Relaxed surfaces of BaSc6Te8 (P2/m)

Miller indices refer to the conventional cell with roughly a = 7.2 Å, b = 4.2 Å, c = 14.9 Å, beta = 90.0°. A slab's termination, or an adsorbate's site, needn't be the most stable one. Unless it was free, the lattice is the bulk crystal's, which may come from another functional.

A (001) slab with Sc2Te4 beyond the crystal's formula (BaSc8Te12), relaxed in PBEsol:
21
Lattice="4.1749 0 0 0 7.1201 0 0 0 34.0098" pbc="T T F"
Te 0 2.39 7.896
Te 2.087 5.953 7.874
Sc 2.087 3.575 9.365
Sc 0 7.112 9.369
Te 2.087 1.186 11.207
Te 0 4.742 11.25
Sc 0 0.052 12.956
Sc 2.087 3.515 12.996
Te 0 2.409 14.616
Te 2.087 5.937 14.568
Ba 0 7.075 17.005
Te 2.087 1.092 19.441
Te 0 4.62 19.394
Sc 2.087 3.515 21.014
Sc 0 6.978 21.053
Te 0 2.287 22.76
Te 2.087 5.843 22.803
Sc 2.087 3.454 24.645
Sc 0 7.037 24.64
Te 2.087 1.076 26.135
Te 0 4.639 26.114

A (001) slab with Sc6Te8 beyond the crystal's formula (BaSc12Te16), relaxed in PBEsol:
29
Lattice="4.1749 0 0 0 7.1201 0 0 0 40.6845" pbc="T T F"
Te 2.087 1.182 7.915
Te 0 4.74 7.917
Sc 0 0.01 9.391
Sc 2.087 3.565 9.4
Te 2.087 5.945 11.243
Te 0 2.387 11.252
Sc 2.087 3.572 12.941
Sc 0 7.11 12.935
Te 2.087 1.172 14.592
Te 0 4.738 14.633
Sc 0 0.039 16.316
Sc 2.087 3.51 16.347
Te 2.087 5.924 17.915
Te 0 2.405 17.956
Ba 0 7.075 20.342
Te 0 4.624 22.729
Te 2.087 1.106 22.769
Sc 2.087 3.519 24.337
Sc 0 6.99 24.368
Te 0 2.291 26.052
Te 2.087 5.857 26.092
Sc 2.087 3.457 27.743
Sc 0 7.04 27.75
Te 2.087 1.084 29.442
Te 0 4.642 29.433
Sc 2.087 3.464 31.285
Sc 0 7.019 31.293
Te 0 2.289 32.768
Te 2.087 5.848 32.77
